Relaxed surfaces of HfTaC (Pnma)

Miller indices refer to the conventional cell with roughly a = 11.0 Å, b = 3.2 Å, c = 5.1 Å. A slab's termination, or an adsorbate's site, needn't be the most stable one. Unless it was free, the lattice is the bulk crystal's, which may come from another functional.

A (201) slab (12 C, 12 Hf and 12 Ta atoms), relaxed in r2SCAN:
36
Lattice="3.2215 0 0 0 14.9332 0 0 0 27.2336" pbc="T T F"
Hf 2.416 11.273 7.578
Hf 0.805 13.726 8.79
C 2.416 0.463 8.923
C 0.805 11.5 9.13
Ta 0.805 9.407 9.252
Ta 0.805 1.751 9.39
C 0.805 5.479 10.619
Ta 2.416 11.57 10.621
Ta 2.416 4.014 10.656
C 2.416 9.343 10.676
Hf 2.416 7.024 10.813
Hf 2.416 14.824 11.201
Hf 0.805 9.338 12.264
Hf 0.805 2.212 12.561
C 2.416 3.807 12.764
C 0.805 14.89 12.819
Ta 0.805 5.329 12.922
Ta 0.805 12.743 12.943
Ta 2.416 0.058 14.291
Ta 2.416 7.472 14.312
C 2.416 12.844 14.415
C 0.805 8.993 14.469
Hf 2.416 10.588 14.673
Hf 2.416 3.462 14.97
Hf 0.805 12.91 16.032
Hf 0.805 5.776 16.421
Ta 0.805 1.23 16.613
C 0.805 3.457 16.558
C 2.416 7.321 16.614
Ta 0.805 8.786 16.577
Ta 2.416 11.049 17.843
Ta 2.416 3.394 17.982
C 2.416 1.3 18.104
C 0.805 12.337 18.31
Hf 2.416 14.007 18.443
Hf 0.805 1.527 19.656

A (001) slab (12 C, 12 Hf and 12 Ta atoms), relaxed in r2SCAN:
36
Lattice="3.2215 0 0 0 10.9299 0 0 0 30.2666" pbc="T T F"
Ta 2.416 5.604 7.548
Hf 0.805 3.089 7.836
C 0.805 6.76 8.368
C 2.416 4.122 8.979
Hf 2.416 7.857 9.521
Ta 0.805 5.193 10.077
Ta 0.805 10.73 10.081
Hf 2.416 2.457 10.408
C 2.416 9.633 11.004
C 0.805 1.282 11.554
Hf 0.805 8.482 12.142
Ta 2.416 0.256 12.609
Ta 2.416 5.759 12.571
Hf 0.805 3.042 12.934
C 0.805 6.795 13.644
C 2.416 4.181 14.052
Hf 2.416 7.927 14.759
Ta 0.805 5.202 15.127
Ta 0.805 10.667 15.139
Hf 2.416 2.462 15.508
C 2.416 9.646 16.214
C 0.805 1.33 16.623
Hf 0.805 8.507 17.333
Ta 2.416 0.294 17.696
Ta 2.416 5.72 17.658
Hf 0.805 3.017 18.125
C 0.805 6.747 18.713
C 2.416 4.168 19.263
Hf 2.416 7.922 19.859
Ta 0.805 5.265 20.185
Ta 0.805 10.658 20.19
Hf 2.416 2.392 20.746
C 2.416 9.587 21.288
C 0.805 1.295 21.898
Hf 0.805 8.554 22.43
Ta 2.416 0.139 22.719

A (011) slab (16 C, 16 Hf and 16 Ta atoms), relaxed in r2SCAN:
48
Lattice="6.0218 0 0 0 10.9299 0 0 0 26.0843" pbc="T T F"
Hf 4.881 2.293 7.705
Hf 1.87 3.172 7.705
C 2.975 1.302 8.277
C 5.986 4.163 8.277
Ta 1.133 0.5 9.08
Ta 4.144 4.965 9.08
Ta 1.016 5.735 9.228
Ta 4.027 10.66 9.228
C 5.229 6.743 9.616
C 2.218 9.652 9.616
Hf 3.266 7.733 10.217
Hf 0.255 8.662 10.217
Hf 3.166 2.322 10.381
Hf 0.155 3.143 10.381
C 1.244 1.314 11.058
C 4.254 4.151 11.058
Ta 5.391 0.421 11.72
Ta 2.38 5.044 11.72
Ta 5.357 5.879 11.732
Ta 2.346 10.516 11.732
C 3.482 6.781 12.341
C 0.471 9.614 12.341
Hf 1.537 7.739 12.987
Hf 4.548 8.656 12.987
Hf 1.453 2.274 13.097
Hf 4.464 3.191 13.097
C 5.53 1.316 13.743
C 2.519 4.149 13.743
Ta 3.655 0.414 14.352
Ta 0.644 5.051 14.352
Ta 3.622 5.886 14.364
Ta 0.611 10.509 14.364
C 1.747 6.779 15.027
C 4.758 9.616 15.027
Hf 5.846 7.787 15.703
Hf 2.836 8.608 15.703
Hf 5.747 2.268 15.868
Hf 2.736 3.197 15.868
C 3.783 1.278 16.468
C 0.772 4.187 16.468
Ta 1.975 0.27 16.856
Ta 4.986 5.195 16.856
Ta 1.858 5.965 17.004
Ta 4.869 10.43 17.004
C 0.015 6.767 17.807
C 3.026 9.628 17.807
Hf 4.131 7.758 18.379
Hf 1.121 8.637 18.379

A (102) slab (20 C, 20 Hf and 20 Ta atoms), relaxed in r2SCAN with the first 28 atoms held:
60
Lattice="3.2215 0 0 0 22.4441 0 0 0 29.06" pbc="T T F"
Ta 0.805 18.797 11.65
C 2.416 1.006 11.741
Hf 0.805 5.676 12.279
C 0.805 9.45 12.388
Hf 2.416 16.142 12.455
Ta 2.416 2.938 12.729
Ta 0.805 13.474 12.885
Hf 0.805 0.27 13.159
C 2.416 6.962 13.226
Hf 2.416 10.735 13.335
C 0.805 15.406 13.872
Ta 2.416 20.058 13.964
Ta 0.805 8.152 14.127
C 2.416 12.804 14.219
Hf 0.805 17.475 14.757
Hf 2.416 5.496 14.933
C 0.805 21.248 14.865
Ta 2.416 14.737 15.207
Ta 0.805 2.828 15.362
Hf 0.805 12.069 15.636
C 2.416 18.761 15.704
Hf 2.416 0.09 15.812
C 0.805 4.761 16.35
Ta 2.416 9.413 16.442
Ta 0.805 19.951 16.605
C 2.416 2.159 16.696
Hf 0.805 6.83 17.234
Hf 2.416 17.295 17.41
Hf 2.416 14.889 7.534
Ta 0.805 12.439 8.005
C 0.805 14.272 8.944
Ta 2.416 18.776 9.104
C 2.416 11.594 9.156
C 0.805 20.047 9.738
Hf 0.805 16.29 9.821
Hf 2.416 4.283 9.995
Ta 2.416 13.589 10.311
Ta 0.805 1.728 10.497
Hf 0.805 10.876 10.565
Hf 2.416 21.353 10.699
C 2.416 17.6 10.787
C 0.805 3.626 11.393
Ta 2.416 8.247 11.576
C 0.805 10.602 17.315
Ta 2.416 4.024 17.605
Ta 0.805 14.596 17.814
Hf 0.805 1.385 18.126
C 2.416 8.104 18.283
Hf 2.416 11.876 18.31
C 0.805 16.564 18.843
Ta 2.416 21.18 18.866
Ta 0.805 9.348 18.957
C 2.416 13.927 19.166
Hf 0.805 18.648 19.822
C 0.805 22.397 19.794
Ta 2.416 15.81 20.061
Hf 0.805 13.291 20.583
Hf 2.416 1.12 20.806
C 2.416 19.897 20.784
Ta 0.805 21.162 21.444
